Relaxed point defects in CdBe4Te5 (I-4m2)

Each is one defect in a periodic cell, named by the atoms that it adds and removes. Nearby atoms may have rearranged, and its site needn't be the most stable one. Unless it was free, the lattice is the bulk crystal's, which may come from another functional.

Cu in place of one Cd atom (Be72Cd17CuTe90, charge -1), relaxed in r2SCAN+rVV10:
180
Lattice="-12.2219 -12.2219 0 -2.037 -10.1849 14.8058 -16.2958 8.1479 0" pbc="T T T"
Cd -16.28 -8.166 -0.001
Cd -12.224 -8.232 0.025
Cd -8.168 -8.161 0.001
Cd -16.302 -4.072 0.002
Cd -12.227 -4.098 0.006
Cd -8.147 -4.075 0
Cd -4.058 -4.053 -0.001
Cd -20.377 0.006 -0.001
Cd -16.3 0.03 0.006
Cd -12.221 0.002 0.003
Cd -12.243 4.094 0.001
Cd -16.298 4.162 0.023
Te -12.22 -10.344 1.771
Te -16.292 6.27 1.773
Te -16.294 -10.197 1.885
Te -24.444 -6.095 1.886
Te -20.371 -6.11 1.885
Te -16.295 -6.113 1.881
Te -12.222 -6.139 1.878
Te -8.149 -6.112 1.887
Te -24.445 -2.049 1.883
Te -20.369 -2.037 1.884
Te -16.295 -2.027 1.881
Te -12.22 -2.044 1.884
Te -8.15 -2.035 1.888
Te -4.075 -2.02 1.885
Te -20.368 2.044 1.884
Te -12.224 2.042 1.885
Te -8.149 2.036 1.887
Te -16.296 2.071 1.877
Be -18.324 -10.184 3.237
Be -14.203 -10.195 3.185
Be -10.238 -10.194 3.186
Be -26.532 -6.098 3.187
Be -22.416 -6.108 3.238
Be -18.331 -6.108 3.24
Be -14.253 -6.113 3.239
Be -10.192 -6.115 3.242
Be -6.11 -6.109 3.242
Be -22.415 -2.037 3.236
Be -18.332 -2.033 3.242
Be -14.258 -2.035 3.243
Be -10.184 -2.037 3.246
Be -6.102 -2.034 3.238
Be -1.982 -2.023 3.184
Be -18.325 2.045 3.241
Be -14.266 2.044 3.241
Be -10.188 2.039 3.243
Te -18.331 -12.219 4.636
Te -14.25 -12.22 4.615
Te -10.193 -12.219 4.616
Te -14.251 -8.157 4.612
Te -10.199 -8.158 4.617
Te -26.49 -8.134 4.615
Te -22.411 -8.145 4.634
Te -18.334 -8.145 4.632
Te -6.112 -8.149 4.631
Te -22.409 -4.073 4.635
Te -18.334 -4.071 4.634
Te -14.259 -4.072 4.631
Te -10.186 -4.075 4.636
Te -6.11 -4.07 4.634
Te -2.026 -4.059 4.615
Te -18.333 0.004 4.632
Te -14.263 0.003 4.632
Te -10.186 0.002 4.636
Be -20.366 -12.221 6.021
Be -16.279 -12.222 6.006
Be -12.221 -12.224 6.006
Be -28.516 -8.15 6.011
Be -8.16 -8.156 6.007
Be -24.457 -8.143 6.013
Be -20.371 -8.142 6.02
Be -16.284 -8.149 6.008
Be -12.226 -8.148 6.011
Be -24.458 -4.074 6.007
Be -20.372 -4.07 6.022
Be -16.295 -4.073 6.022
Be -12.224 -4.073 6.023
Be -8.145 -4.079 6.023
Be -4.06 -4.072 6.01
Be -20.371 0.001 6.021
Be -16.298 -0.002 6.025
Be -12.226 -0.001 6.022
Te -16.291 -14.257 7.398
Te -12.219 -14.261 7.399
Te -24.451 -10.185 7.403
Te -20.368 -10.182 7.403
Te -16.294 -10.186 7.396
Te -12.223 -10.187 7.397
Te -8.15 -10.189 7.398
Te -24.443 -6.107 7.402
Te -20.369 -6.107 7.406
Te -16.293 -6.113 7.402
Te -12.224 -6.11 7.403
Te -8.15 -6.121 7.403
Te -4.067 -6.11 7.404
Te -20.373 -2.035 7.406
Te -16.295 -2.039 7.408
Te -12.225 -2.036 7.407
Te -8.144 -2.038 7.403
Te -16.298 2.036 7.406
Be -18.326 -14.262 8.787
Be -14.254 -14.259 8.786
Be -10.184 -14.26 8.786
Be -26.488 -10.197 8.8
Be -22.409 -10.182 8.785
Be -18.328 -10.183 8.786
Be -14.256 -10.184 8.784
Be -10.186 -10.188 8.783
Be -6.114 -10.184 8.796
Be -22.404 -6.099 8.798
Be -18.33 -6.099 8.796
Be -14.26 -6.1 8.799
Be -10.186 -6.113 8.789
Be -6.105 -6.125 8.793
Be -2.035 -6.126 8.801
Be -18.333 -2.038 8.8
Be -14.26 -2.039 8.802
Be -10.184 -2.037 8.787
Te -18.329 -16.299 10.17
Te -14.258 -16.295 10.169
Te -26.492 -12.233 10.189
Te -22.408 -12.22 10.17
Te -18.33 -12.223 10.171
Te -14.257 -12.221 10.173
Te -10.184 -12.223 10.173
Te -10.184 -8.152 10.172
Te -6.096 -8.157 10.189
Te -26.483 -8.149 10.172
Te -22.405 -8.146 10.171
Te -18.331 -8.147 10.169
Te -14.259 -8.149 10.172
Te -22.395 -4.062 10.188
Te -18.33 -4.068 10.186
Te -14.271 -4.066 10.191
Te -10.186 -4.073 10.172
Te -18.332 -0.008 10.188
Be -20.368 -16.298 11.563
Be -16.293 -16.305 11.569
Be -12.223 -16.307 11.571
Be -28.528 -12.274 11.62
Be -24.449 -12.229 11.566
Be -20.37 -12.222 11.564
Be -16.293 -12.221 11.568
Be -12.219 -12.222 11.567
Be -8.142 -12.214 11.565
Be -8.141 -8.154 11.564
Be -4.061 -8.2 11.622
Be -24.444 -8.147 11.565
Be -20.367 -8.138 11.568
Be -16.295 -8.139 11.569
Be -12.22 -8.148 11.565
Be -12.226 -4.069 11.566
Be -20.357 -4.02 11.618
Be -16.306 -4.021 11.621
Te -16.283 -18.333 12.92
Te -12.238 -18.335 12.921
Te -24.477 -14.26 12.925
Te -20.38 -14.26 12.921
Te -16.301 -14.26 12.919
Te -12.226 -14.261 12.919
Te -8.147 -14.256 12.918
Te -24.451 -10.185 12.918
Te -20.372 -10.184 12.916
Te -16.297 -10.183 12.921
Te -12.215 -10.186 12.924
Te -8.118 -10.184 12.926
Te -20.358 -6.108 12.917
Te -16.31 -6.111 12.919
Te -12.23 -6.112 12.92
Te -8.146 -6.113 12.919
Te -3.917 -10.185 13.03
Te -16.451 -2.037 13.028
Cd -26.569 -14.257 14.782
Cd -22.437 -14.258 14.799
Cd -10.159 -10.186 14.8
Cd -6.026 -10.183 14.781
Cd -10.188 -6.112 14.803
Cu -18.328 -2.039 14.802
